Relaxed structures from a DFT study of these cases:
- an O vacancy near the interface of amorphous HfO2 on amorphous InGa3Zn2O8
- an O vacancy with added Cl near the interface of amorphous HfO2 on amorphous InGa3Zn2O8

They can include metastable forms and reference structures, such as a clean host or a free molecule. Learned potentials proposed many of the starting structures, and made any amorphous part.

A periodic cell (ClGa30Hf40In10O159Zn20, charge +1), relaxed in r2SCAN:
260
Lattice="11 0 0 0 11 0 0 0 25.96" pbc="T T T"
O 6.326 8.39 0.023
Ga 0.874 4.861 0.215
O 0.616 1.321 0.342
Ga 1.836 9.342 0.546
O 4.525 5.749 0.729
O 4.299 10.985 0.661
O 0.628 7.982 0.779
O 3.478 8.46 0.924
Zn 4.776 1.89 0.993
O 10.278 5.832 0.954
In 9.722 2.45 1.082
O 7.696 9.966 1.357
Zn 7.284 0.863 1.745
O 1.844 5.512 1.7
O 7.192 5.878 1.722
Zn 7.106 7.978 1.813
In 9.781 9.841 1.849
O 1.017 10.353 1.902
Ga 1.389 1.296 2.096
O 3.147 2.02 2.149
O 6.233 2.607 2.149
Zn 5.748 4.564 2.112
Ga 4.523 9.766 2.097
Ga 0.51 6.775 2.283
O 9.082 7.788 2.332
O 0.584 3.039 2.353
O 9.339 0.881 2.48
Ga 8.899 5.607 2.549
In 3.474 6.771 2.472
O 8.899 3.727 2.554
Zn 2.629 3.832 2.674
O 5.257 8.07 2.863
O 5.774 0.046 2.994
O 1.692 7.866 3.184
O 4.25 4.877 3.347
O 3.332 10.164 3.446
Zn 7.59 2.847 3.645
O 10.589 5.792 3.57
Zn 4.054 1.002 3.671
Ga 1.486 9.688 3.703
Ga 0.16 4.054 3.877
O 1.166 0.763 4.023
O 10.32 9.652 3.991
O 8.166 6.061 4.304
In 10.092 0.795 4.52
O 1.896 4.269 4.536
In 9.112 7.935 4.501
Ga 6.768 10.646 4.471
Ga 5.531 7.854 4.702
O 7.155 8.883 4.673
O 3.497 6.879 4.825
O 8.032 0.98 4.94
O 10.227 2.945 5.012
O 6.6 3.573 5.066
Ga 3.478 5.025 5.115
O 3.686 1.949 5.235
Ga 7.241 5.171 5.591
O 1.653 9.414 5.574
O 5.916 6.426 5.752
O 5.892 0.239 5.97
In 1.917 1.195 5.982
Ga 2.796 8.085 5.995
Zn 5.092 2.849 6.122
O 4.6 8.693 6.278
O 9.788 7.894 6.466
O 10.837 0.326 6.585
Zn 0.055 9.327 6.706
Ga 7.49 1.101 6.784
Ga 10.452 3.362 6.789
O 4.078 4.486 6.77
O 10.525 5.15 7.125
Ga 4.762 10.361 7.081
O 1.111 2.67 7.234
O 7.974 5.13 7.304
O 3.077 0.044 7.419
Zn 5.657 7.25 7.433
O 6.308 2.307 7.543
O 9.118 2.301 7.594
Ga 9.114 6.595 7.603
O 2.052 7.522 7.589
Zn 1.005 5.927 7.835
O 8.355 10.712 7.764
Ga 9.925 0.632 8.249
O 7.427 7.608 8.228
Ga 4.232 4.647 8.645
O 5.813 10.28 8.568
O 0.458 9.809 8.692
In 7.681 3.554 8.783
Ga 7.491 9.376 8.847
Zn 1.837 2.466 8.93
O 4.518 6.674 8.884
Ga 2.248 10.361 8.921
Zn 5.602 1.344 9.115
O 3.767 2.88 9.164
O 2.318 5.444 9.243
O 10.219 6.878 9.171
Ga 2.825 7.41 9.336
O 5.983 4.648 9.397
O 3.476 9.167 9.574
O 7.313 1.81 9.866
O 2.062 0.786 10.049
Ga 10.758 8.646 10.001
O 9.973 0.905 10.101
O 8.965 9.249 10.144
In 6.323 6.557 10.187
O 0.749 3.139 10.412
O 8.869 4.166 10.527
O 6.438 8.758 10.511
Ga 9.598 5.866 10.629
O 1.399 7.785 10.588
O 4.921 0.611 10.732
Ga 4.878 9.797 10.701
Ga 1.567 4.724 10.774
Ga 8.316 0.927 11.024
Zn 0.571 0.378 11.155
In 3.567 2.069 11.162
O 8.148 6.762 11.235
O 3.096 4.122 11.594
O 0.113 5.469 11.618
Ga 7.962 8.756 11.695
O 0.123 9.564 11.839
O 5.157 6.572 11.909
In 10.417 2.956 12.045
O 7.726 10.659 12.239
Zn 7.875 4.019 12.275
Cl 5.731 3.439 12.444
O 4.494 9.31 12.43
O 8.457 2.066 12.525
Ga 3.912 5.437 12.498
Ga 1.224 8.097 12.502
O 3.05 1.137 12.916
O 0.174 1.16 12.908
O 2.289 6.477 12.902
Zn 5.715 7.973 13.199
O 10.689 7.442 13.419
O 7.628 8.211 13.406
Zn 10.301 10.361 13.442
O 1.035 3.597 13.474
O 9.429 4.408 13.459
Zn 3.492 10.317 13.611
Hf 0.256 5.504 13.768
Hf 7.409 0.802 14.071
O 2.137 8.724 14.14
Hf 1.759 1.886 14.22
O 4.197 5.313 14.327
Zn 9.018 7.525 14.552
Hf 3.156 7.035 14.821
O 8.834 10.67 14.773
O 5.718 1.89 14.949
O 4.966 7.905 14.996
O 6.973 4.674 15.073
O 0.292 10.575 15.099
O 6.134 10.479 15.221
O 8.582 2.146 15.253
Hf 5.148 3.799 15.257
O 1.601 5.739 15.301
O 2.994 10.987 15.387
O 3.108 2.917 15.493
O 10.002 5.855 15.467
Hf 8.771 4.159 15.562
O 0.669 1.892 15.937
Hf 9.944 0.842 16.12
O 8.018 7.801 16.221
Hf 1.481 9.473 16.198
Hf 4.735 0.586 16.311
Hf 6.224 8.763 16.399
O 2.653 7.737 16.663
O 10.917 8.07 16.744
O 10.943 4.045 16.98
Hf 0.542 6.109 16.984
Hf 1.852 3.018 17.221
O 5.336 4.087 17.192
O 8.324 4.438 17.494
O 4.754 9.812 17.468
O 5.462 7.259 17.648
O 10.049 10.412 17.578
O 6.039 1.224 17.73
Hf 9.11 8.529 17.841
O 3.513 1.847 17.89
O 9.502 1.876 17.889
O 2.132 10.167 17.905
O 2.114 4.919 17.977
Hf 6.762 5.693 18.023
O 7.389 9.674 17.996
Hf 3.631 8.157 18.47
O 1.041 1.822 18.694
Hf 10.006 3.701 18.814
O 10.685 5.828 18.844
O 8.15 6.919 18.803
Hf 5.27 2.834 18.884
O 1.666 7.646 19.106
Hf 10.167 0.528 19.282
Hf 6.575 0.071 19.379
Hf 2.699 0.529 19.372
O 6.048 4.79 19.567
O 10.094 8.44 19.621
O 3.811 6.467 19.669
O 6.971 2.16 19.871
Hf 1.763 5.72 19.902
O 4.688 0.982 20.025
O 3.481 9.51 20.046
O 8.737 4.563 20.1
O 0.822 10.787 20.215
O 8.472 10.867 20.195
O 0.666 3.999 20.261
O 9.847 2.18 20.487
O 4.157 3.458 20.464
Hf 9.446 6.482 20.464
Hf 0.872 8.798 20.619
O 6.233 9.817 21.008
O 2.374 1.654 21.162
Hf 4.697 5.343 21.24
O 0.374 6.789 21.308
Hf 7.671 3.328 21.368
O 8.121 7.702 21.401
Hf 0.578 2.413 21.515
O 2.625 5.595 21.739
Hf 4.42 9.079 21.88
Hf 8.174 9.648 21.891
O 5.322 7.208 22.015
O 10.315 9.505 22.002
Hf 4.216 2.046 22.058
O 6.605 4.91 22.05
O 2.328 8.445 22.109
O 9.093 5.574 22.386
O 6.238 2.178 22.524
O 4.233 10.99 22.532
O 4.223 4.008 22.936
O 8.704 2.822 23.024
Hf 7.248 6.671 22.961
O 0.48 3.54 23.13
Hf 1.651 6.775 23.098
O 0.443 0.981 23.216
O 7.261 8.71 23.548
O 8.721 10.781 23.554
Hf 10.727 10.2 23.818
Hf 9.635 4.427 23.947
O 3.179 1.732 24.042
O 0.347 8.22 23.974
O 4.304 8.94 24.025
Hf 7.109 2.2 24.436
O 3.135 6.384 24.398
O 0.332 5.807 24.521
O 5.828 5.984 24.487
Hf 3.931 10.874 24.57
O 6.076 0.312 24.683
Hf 1.268 2.216 24.654
O 8.562 6.458 24.675
Hf 4.149 4.502 24.84
O 1.917 10.284 24.94
O 8.047 3.895 25.168
Hf 7.518 9.99 25.194
O 5.424 3.008 25.416
Hf 10.218 7.373 25.415
Hf 4.667 7.475 25.374
O 10.693 3.505 25.534
O 2.338 3.844 25.494
O 9.639 9.415 25.562
Zn 7.216 5.487 25.83
O 8.205 1.239 25.9

A periodic cell (ClGa30Hf40In10O159Zn20, charge +1), relaxed in HSE06:
260
Lattice="11 0 0 0 11 0 0 0 25.96" pbc="T T T"
O 6.326 8.399 0.019
Ga 0.87 4.877 0.191
O 0.614 1.329 0.351
Ga 1.827 9.343 0.553
O 4.516 5.767 0.72
O 4.306 10.987 0.661
O 0.625 7.982 0.777
O 10.273 5.846 0.945
O 3.473 8.469 0.918
Zn 4.764 1.896 0.995
In 9.731 2.444 1.086
O 7.702 9.972 1.343
Zn 7.281 0.86 1.733
O 1.833 5.505 1.685
O 7.19 5.867 1.72
Zn 7.097 7.974 1.805
In 9.767 9.841 1.856
O 1 10.348 1.909
Ga 1.379 1.283 2.107
O 6.232 2.599 2.148
Zn 5.744 4.562 2.12
Ga 4.512 9.767 2.096
O 3.133 2.011 2.156
Ga 0.507 6.765 2.273
O 9.067 7.793 2.337
O 0.579 3.016 2.372
In 3.465 6.768 2.448
O 9.338 0.879 2.486
O 8.904 3.725 2.543
Ga 8.899 5.605 2.542
Zn 2.603 3.829 2.666
O 5.236 8.067 2.859
O 5.764 0.036 3
O 1.696 7.854 3.162
O 4.225 4.881 3.33
O 3.314 10.16 3.436
Zn 7.594 2.844 3.635
O 10.589 5.777 3.551
Zn 4.032 0.993 3.672
Ga 1.478 9.669 3.702
Ga 0.148 4.043 3.876
O 1.152 0.741 4.044
O 10.295 9.644 3.987
O 8.179 6.055 4.3
In 10.08 0.776 4.523
O 1.883 4.268 4.537
In 9.077 7.941 4.493
Ga 6.751 10.634 4.475
Ga 5.502 7.845 4.696
O 7.128 8.871 4.659
O 3.494 6.876 4.819
O 8.023 0.95 4.952
O 10.223 2.929 5.01
O 6.584 3.59 5.033
Ga 3.462 5.028 5.096
O 3.679 1.914 5.255
Ga 7.238 5.172 5.576
O 1.621 9.359 5.563
O 5.92 6.426 5.742
O 5.889 0.198 5.988
In 1.907 1.183 5.987
Ga 2.784 8.062 6
Zn 5.086 2.859 6.1
O 4.582 8.674 6.278
O 9.751 7.876 6.453
O 10.812 0.299 6.592
Zn 0.033 9.301 6.705
Ga 7.471 1.075 6.789
Ga 10.431 3.334 6.786
O 4.057 4.49 6.755
Ga 4.744 10.335 7.088
O 1.081 2.631 7.244
O 10.528 5.112 7.162
O 7.985 5.116 7.28
Zn 5.639 7.225 7.428
O 3.047 10.996 7.401
O 6.301 2.301 7.514
O 9.095 2.27 7.575
Ga 9.12 6.571 7.59
O 2.054 7.467 7.583
Zn 1.04 5.856 7.832
O 8.324 10.682 7.783
Ga 9.891 0.612 8.239
O 7.401 7.576 8.26
Ga 4.238 4.636 8.633
O 5.783 10.245 8.584
O 0.437 9.764 8.694
In 7.686 3.553 8.772
Ga 7.469 9.347 8.849
Zn 1.816 2.466 8.938
O 4.497 6.653 8.886
Ga 2.219 10.329 8.911
Zn 5.555 1.384 9.093
O 3.755 2.882 9.159
O 10.176 6.881 9.175
O 2.305 5.416 9.284
Ga 2.804 7.383 9.339
O 5.993 4.655 9.351
O 3.449 9.141 9.567
O 7.268 1.831 9.829
O 2.048 0.758 10.019
Ga 10.753 8.64 10.038
O 9.923 0.86 10.084
In 6.307 6.557 10.175
O 8.937 9.154 10.192
O 9.039 4.013 10.435
O 0.852 3.063 10.536
Ga 9.643 5.76 10.54
O 6.437 8.744 10.518
O 1.385 7.774 10.595
O 4.87 0.618 10.687
Ga 4.86 9.805 10.659
Ga 1.608 4.688 10.843
Ga 8.29 1.064 11.029
Zn 0.544 0.442 11.136
In 3.525 2.056 11.146
O 8.064 6.306 11.29
O 3.167 4.106 11.619
O 0.126 5.458 11.612
Ga 7.889 9.008 11.725
O 0.153 9.595 11.831
O 5.153 6.581 11.896
In 10.371 3.002 12.084
Zn 7.886 4.534 12.223
O 7.584 10.79 12.198
O 4.508 9.338 12.4
Cl 5.888 3.501 12.504
Ga 3.947 5.435 12.518
Ga 1.246 8.114 12.497
O 8.506 2.084 12.558
O 0.223 1.206 12.914
O 3.086 1.177 12.931
O 2.31 6.48 12.897
Zn 5.715 7.99 13.168
O 7.659 8.175 13.288
O 10.71 7.471 13.406
Zn 10.389 10.428 13.446
O 1.033 3.652 13.47
O 9.425 4.468 13.486
Zn 3.514 10.345 13.597
Hf 0.262 5.545 13.772
Hf 7.424 0.929 14.056
O 2.16 8.737 14.123
Hf 1.794 1.968 14.204
O 4.22 5.332 14.342
Zn 9.051 7.601 14.518
O 8.854 10.759 14.687
Hf 3.174 7.055 14.814
O 5.728 1.932 14.977
O 4.99 7.926 14.972
O 6.982 4.777 15.22
O 0.275 10.541 15.151
O 6.159 10.516 15.234
O 8.6 2.202 15.277
Hf 5.179 3.836 15.285
O 1.609 5.783 15.3
O 3.015 10.993 15.386
O 3.119 2.963 15.503
O 10.023 5.893 15.483
Hf 8.801 4.205 15.598
O 0.691 1.899 15.905
Hf 9.955 0.857 16.108
O 8.062 7.91 16.161
Hf 1.527 9.484 16.202
Hf 4.755 0.586 16.317
Hf 6.232 8.786 16.394
O 2.69 7.752 16.657
O 10.953 8.084 16.779
O 10.947 4.052 16.971
Hf 0.552 6.121 16.99
Hf 1.859 3.02 17.22
O 5.327 4.085 17.226
O 4.752 9.807 17.448
O 8.357 4.428 17.536
O 5.491 7.254 17.63
O 10.001 10.429 17.573
O 6.041 1.217 17.75
Hf 9.115 8.54 17.835
O 3.519 1.853 17.893
O 9.532 1.886 17.885
O 2.144 10.173 17.913
O 2.113 4.919 17.973
Hf 6.762 5.664 18.011
O 7.372 9.656 18.024
Hf 3.656 8.146 18.472
O 1.055 1.813 18.681
Hf 10.025 3.702 18.822
O 8.171 6.904 18.762
Hf 5.272 2.824 18.902
O 10.71 5.822 18.857
O 1.693 7.646 19.114
Hf 10.183 0.533 19.272
Hf 6.588 0.071 19.395
Hf 2.706 0.531 19.372
O 6.08 4.769 19.579
O 10.098 8.435 19.62
O 3.829 6.447 19.654
O 6.974 2.153 19.886
Hf 1.772 5.718 19.9
O 4.689 0.989 20.034
O 3.531 9.505 20.034
O 8.77 4.557 20.125
O 0.836 10.778 20.203
O 8.488 10.868 20.193
O 0.691 3.992 20.266
O 9.879 2.172 20.476
O 4.165 3.464 20.476
Hf 9.448 6.489 20.456
Hf 0.867 8.794 20.615
O 6.251 9.839 21.03
O 2.377 1.655 21.163
Hf 4.699 5.35 21.242
O 0.38 6.792 21.306
Hf 7.647 3.353 21.365
O 8.12 7.709 21.389
Hf 0.586 2.416 21.522
O 2.634 5.617 21.736
Hf 4.433 9.094 21.879
Hf 8.193 9.652 21.889
O 5.325 7.221 22.007
O 10.329 9.511 22.005
Hf 4.213 2.051 22.065
O 6.596 4.93 22.061
O 2.332 8.457 22.096
O 9.085 5.598 22.392
O 4.234 -0.001 22.541
O 6.23 2.2 22.535
O 4.213 4.013 22.937
O 8.692 2.842 23.007
Hf 7.251 6.687 22.957
O 0.471 3.537 23.139
Hf 1.658 6.795 23.091
O 0.45 0.987 23.227
O 7.277 8.718 23.543
O 8.736 10.776 23.557
Hf 10.738 10.205 23.822
Hf 9.634 4.433 23.937
O 0.357 8.23 23.976
O 4.304 8.95 24.023
O 3.173 1.733 24.05
Hf 7.101 2.22 24.439
O 3.136 6.396 24.396
O 0.332 5.817 24.511
O 5.823 5.999 24.485
Hf 3.933 10.879 24.574
O 6.085 0.323 24.688
Hf 1.265 2.226 24.663
O 8.563 6.475 24.675
Hf 4.146 4.519 24.833
O 1.92 10.29 24.955
O 8.043 3.911 25.146
Hf 7.526 9.996 25.186
O 5.416 3.026 25.421
Hf 10.221 7.38 25.408
Hf 4.667 7.487 25.37
O 10.687 3.515 25.542
O 2.335 3.855 25.484
O 9.647 9.419 25.564
Zn 7.221 5.502 25.82
O 8.209 1.265 25.9

A periodic cell (ClGa30Hf40In10O159Zn20, charge +1), relaxed in HSE06:
260
Lattice="11 0 0 0 11 0 0 0 25.96" pbc="T T T"
O 6.315 8.406 0.028
Ga 0.876 4.871 0.198
O 0.621 1.33 0.348
Ga 1.83 9.341 0.548
O 4.516 5.761 0.735
O 4.291 10.989 0.659
O 0.625 7.981 0.778
O 10.276 5.84 0.949
O 3.471 8.465 0.921
Zn 4.764 1.896 0.987
In 9.736 2.445 1.081
O 7.711 9.969 1.347
Zn 7.285 0.863 1.718
O 1.837 5.505 1.695
O 7.196 5.871 1.708
Zn 7.106 7.971 1.802
In 9.781 9.842 1.844
O 1.015 10.352 1.904
Ga 1.391 1.289 2.099
O 6.227 2.611 2.143
Zn 5.729 4.576 2.09
Ga 4.51 9.766 2.085
O 3.143 2.018 2.158
Ga 0.511 6.77 2.274
O 9.085 7.796 2.323
O 0.589 3.023 2.365
O 9.351 0.879 2.472
O 8.906 3.724 2.539
Ga 8.91 5.604 2.519
In 3.466 6.767 2.466
Zn 2.622 3.833 2.68
O 5.233 8.07 2.863
O 5.768 0.041 2.972
O 1.7 7.859 3.162
O 4.24 4.886 3.352
O 3.329 10.159 3.439
Zn 7.581 2.853 3.615
O 10.594 5.78 3.555
Zn 4.039 0.995 3.669
Ga 1.491 9.674 3.697
Ga 0.167 4.051 3.871
O 1.172 0.746 4.035
O 10.314 9.647 3.975
O 8.17 6.074 4.26
Ga 6.763 10.627 4.433
In 10.1 0.787 4.499
In 9.1 7.942 4.477
O 1.898 4.254 4.551
O 7.142 8.87 4.649
Ga 5.507 7.865 4.695
O 3.466 6.869 4.838
O 8.038 0.935 4.922
O 10.251 2.932 5.005
O 6.621 3.556 5.072
Ga 3.471 5.027 5.124
O 3.694 1.903 5.264
Ga 7.22 5.191 5.512
O 1.646 9.375 5.562
O 5.89 6.421 5.712
O 5.89 0.197 5.944
In 1.921 1.168 5.989
Ga 2.787 8.064 6.019
Zn 5.096 2.843 6.117
O 4.595 8.669 6.291
O 9.774 7.878 6.437
O 10.827 0.295 6.555
Ga 7.477 1.032 6.74
Zn 0.057 9.298 6.694
Ga 10.481 3.347 6.774
O 4.104 4.479 6.777
Ga 4.758 10.344 7.073
O 10.496 5.116 7.177
O 7.94 5.183 7.221
O 1.094 2.601 7.263
Zn 5.646 7.19 7.425
O 3.067 10.997 7.412
O 6.332 2.252 7.537
O 9.121 2.278 7.543
Ga 9.095 6.613 7.596
O 2.054 7.499 7.61
O 8.339 10.709 7.777
Zn 0.929 5.96 7.926
Ga 9.933 0.61 8.194
O 7.408 7.604 8.206
O 5.827 10.312 8.547
In 7.702 3.58 8.566
Ga 4.227 4.616 8.669
O 0.464 9.785 8.676
Ga 7.467 9.353 8.842
O 4.511 6.606 8.9
Ga 2.248 10.331 8.927
Zn 1.798 2.464 8.978
Zn 5.645 1.333 9.138
O 3.748 2.869 9.172
O 10.2 6.902 9.167
O 2.263 5.434 9.288
O 6.02 4.59 9.431
Ga 2.812 7.377 9.357
O 3.482 9.135 9.578
O 2.065 0.76 10.044
O 9.976 0.863 10.033
O 7.316 1.954 9.986
Ga 10.746 8.673 10.013
O 8.939 9.283 10.141
In 6.308 6.528 10.214
O 8.838 4.217 10.309
O 0.726 3.082 10.512
O 6.405 8.742 10.485
Ga 9.562 5.872 10.629
O 1.38 7.792 10.6
O 4.918 0.602 10.724
Ga 4.859 9.785 10.726
Ga 1.534 4.685 10.829
Ga 8.375 0.828 10.976
Zn 0.566 0.448 11.173
In 3.556 2.052 11.167
O 8.138 6.818 11.176
Zn 7.449 3.424 11.39
O 3.13 4.131 11.541
O 0.052 5.433 11.63
Ga 7.929 8.753 11.679
O 0.123 9.588 11.833
O 5.161 6.521 11.928
In 10.371 3.009 12.174
O 7.673 10.658 12.204
O 8.467 2.048 12.439
O 4.495 9.295 12.444
Ga 3.879 5.428 12.522
Ga 1.205 8.093 12.507
Cl 5.613 3.301 12.584
O 3.021 1.11 12.899
O 0.17 1.193 12.94
O 2.287 6.475 12.905
Zn 5.715 7.941 13.208
O 1.159 3.643 13.438
O 10.684 7.429 13.412
O 7.623 8.208 13.387
Zn 10.341 10.382 13.457
O 9.585 4.32 13.622
Zn 3.472 10.301 13.619
Hf 0.258 5.503 13.809
Hf 7.382 0.806 14.082
O 2.124 8.717 14.139
Hf 1.794 1.942 14.215
O 4.186 5.303 14.344
Zn 9.004 7.526 14.546
O 8.832 10.698 14.731
Hf 3.151 7.036 14.831
O 5.716 1.903 15.025
O 4.961 7.901 15.001
O 0.267 10.545 15.144
O 6.949 4.737 15.21
O 6.137 10.492 15.23
O 8.547 2.141 15.251
Hf 5.153 3.816 15.315
O 1.601 5.756 15.332
O 2.994 10.984 15.396
O 3.116 2.92 15.525
O 9.988 5.897 15.515
Hf 8.768 4.167 15.551
O 0.662 1.911 15.9
Hf 9.937 0.85 16.107
O 8.028 7.857 16.215
Hf 1.492 9.471 16.217
Hf 4.723 0.583 16.34
Hf 6.215 8.76 16.41
O 2.669 7.747 16.668
O 10.933 8.081 16.79
O 10.946 4.045 16.987
Hf 0.524 6.113 17.004
Hf 1.84 3.012 17.229
O 5.304 4.085 17.25
O 8.352 4.417 17.53
O 4.739 9.793 17.457
O 5.48 7.242 17.65
O 9.999 10.421 17.574
O 6.026 1.204 17.765
Hf 9.097 8.534 17.849
O 3.508 1.834 17.904
O 9.516 1.876 17.879
O 2.129 10.165 17.923
O 2.104 4.907 17.987
Hf 6.772 5.655 18.02
O 7.361 9.656 18.027
Hf 3.644 8.137 18.477
O 1.042 1.798 18.686
Hf 9.995 3.698 18.811
O 8.16 6.899 18.792
Hf 5.263 2.816 18.912
O 10.698 5.818 18.869
O 1.683 7.636 19.123
Hf 10.178 0.528 19.27
Hf 6.581 0.065 19.403
Hf 2.696 0.519 19.383
O 6.082 4.757 19.591
O 10.091 8.43 19.629
O 3.821 6.441 19.664
O 6.968 2.146 19.892
Hf 1.765 5.707 19.906
O 4.681 0.984 20.049
O 3.519 9.498 20.04
O 8.759 4.556 20.133
O 0.824 10.773 20.214
O 8.484 10.859 20.196
O 0.679 3.985 20.269
O 9.864 2.167 20.471
O 4.154 3.461 20.48
Hf 9.443 6.484 20.468
Hf 0.861 8.787 20.62
O 6.245 9.831 21.037
O 2.366 1.65 21.167
Hf 4.695 5.345 21.244
O 0.376 6.788 21.317
Hf 7.638 3.351 21.365
O 8.117 7.707 21.402
Hf 0.573 2.411 21.516
O 2.63 5.609 21.744
Hf 4.427 9.085 21.881
Hf 8.188 9.649 21.894
O 5.32 7.216 22.014
O 10.321 9.504 22.012
Hf 4.206 2.043 22.064
O 6.59 4.927 22.072
O 2.329 8.451 22.102
O 9.081 5.595 22.4
O 6.223 2.194 22.539
O 4.228 10.992 22.543
O 4.209 4.008 22.939
O 8.687 2.838 23.006
Hf 7.246 6.685 22.962
O 0.465 3.533 23.137
Hf 1.656 6.79 23.094
O 0.444 0.984 23.229
O 7.27 8.716 23.552
O 8.731 10.776 23.561
Hf 10.735 10.202 23.823
Hf 9.635 4.426 23.936
O 0.354 8.225 23.98
O 4.301 8.944 24.028
O 3.172 1.73 24.051
Hf 7.101 2.216 24.435
O 3.134 6.391 24.406
O 0.332 5.812 24.517
O 5.819 5.996 24.493
Hf 3.928 10.875 24.572
O 6.082 0.322 24.696
Hf 1.264 2.225 24.658
O 8.561 6.477 24.68
Hf 4.144 4.515 24.83
O 1.917 10.284 24.949
O 8.048 3.904 25.148
Hf 7.524 9.994 25.188
O 5.419 3.027 25.421
Hf 10.221 7.376 25.41
Hf 4.663 7.484 25.375
O 10.691 3.513 25.541
O 2.336 3.851 25.487
O 9.648 9.418 25.563
Zn 7.223 5.494 25.814
O 8.21 1.263 25.899
